Relaxed crystal structures

Ba2CeS4 (Pbam), relaxed in r2SCAN+rVV10:
{"group": "Pbam", "cell": {"a": 7.717, "b": 12.336, "c": 4.35}, "sites": [["Ba", "4g", 0.08, 0.3193, 0], ["Ce", "2b", 0, 0, 0.5], ["S", "4g", 0.2164, 0.0509, 0], ["S", "4h", 0.1343, 0.8016, 0.5]]}

Ba4Bi2S (Pbam), relaxed in r2SCAN+rVV10:
{"group": "Pbam", "cell": {"a": 8.689, "b": 13.746, "c": 5.127}, "sites": [["Bi", "4g", 0.0849, 0.316, 0], ["S", "2b", 0, 0, 0.5], ["Ba", "4g", 0.2344, 0.05, 0], ["Ba", "4h", 0.1368, 0.7936, 0.5]]}

Ba2HfTe4 (Pbam), relaxed in r2SCAN+rVV10:
{"group": "Pbam", "cell": {"a": 8.598, "b": 13.497, "c": 4.527}, "sites": [["Ba", "4g", 0.0894, 0.3244, 0], ["Hf", "2b", 0, 0, 0.5], ["Te", "4g", 0.2112, 0.0556, 0], ["Te", "4h", 0.122, 0.8043, 0.5]]}

Ba2ThTe4 (Pbam), relaxed in r2SCAN+rVV10:
{"group": "Pbam", "cell": {"a": 8.634, "b": 13.828, "c": 4.822}, "sites": [["Ba", "4g", 0.0907, 0.3181, 0], ["Th", "2b", 0, 0, 0.5], ["Te", "4g", 0.2283, 0.0518, 0], ["Te", "4h", 0.1296, 0.7925, 0.5]]}

Ba2ZrTe2Se2 (Pbam), relaxed in r2SCAN+rVV10:
{"group": "Pbam", "cell": {"a": 8.288, "b": 13.153, "c": 4.392}, "sites": [["Ba", "4g", 0.1036, 0.3106, 0], ["Zr", "2b", 0, 0, 0.5], ["Te", "4g", 0.2289, 0.0534, 0], ["Se", "4h", 0.1102, 0.81, 0.5]]}

Ba2ZrTe2Se2 (I4/mmm), relaxed in r2SCAN+rVV10:
{"group": "I4/mmm", "cell": {"a": 5.198, "c": 17.481}, "sites": [["Ba", "4e", 0, 0, 0.3654], ["Zr", "2a", 0, 0, 0], ["Te", "4e", 0, 0, 0.1679], ["Se", "4c", 0, 0.5, 0]]}

Pb2HfSe4 (Pbam), relaxed in r2SCAN+rVV10:
{"group": "Pbam", "cell": {"a": 7.642, "b": 12.807, "c": 3.977}, "sites": [["Pb", "4g", 0.1236, 0.3341, 0], ["Hf", "2b", 0, 0, 0.5], ["Se", "4g", 0.2271, 0.048, 0], ["Se", "4h", 0.1095, 0.8022, 0.5]]}

HfSn2Se4 (Pbam), relaxed in r2SCAN+rVV10:
{"group": "Pbam", "cell": {"a": 8.041, "b": 12.792, "c": 3.865}, "sites": [["Sn", "4g", 0.1634, 0.3495, 0], ["Hf", "2b", 0, 0, 0.5], ["Se", "4g", 0.2177, 0.0528, 0], ["Se", "4h", 0.111, 0.8022, 0.5]]}

ZrSn2Se4 (Pbam), relaxed in r2SCAN:
{"group": "Pbam", "cell": {"a": 8.222, "b": 13.224, "c": 3.906}, "sites": [["Sn", "4g", 0.1758, 0.3522, 0], ["Zr", "2b", 0, 0, 0.5], ["Se", "4g", 0.2165, 0.0491, 0], ["Se", "4h", 0.1066, 0.8055, 0.5]]}

ZrSn2Se4 (C2/m), relaxed in r2SCAN+rVV10:
{"group": "C2/m", "cell": {"a": 13.537, "b": 3.89, "c": 8.917, "beta": 113.26}, "sites": [["Zr", "2a", 0, 0, 0], ["Sn", "4i", 0.7573, 0, 0.2657], ["Se", "4i", 0.6181, 0, 0.9395], ["Se", "4i", 0.1327, 0, 0.3191]]}

ZrSn2Se4 (R-3m), relaxed in r2SCAN+rVV10:
{"group": "R-3m", "cell": {"a": 3.839, "c": 45.581}, "sites": [["Zr", "3a", 0, 0, 0], ["Sn", "6c", 0, 0, 0.4328], ["Se", "6c", 0, 0, 0.1335], ["Se", "6c", 0, 0, 0.299]]}
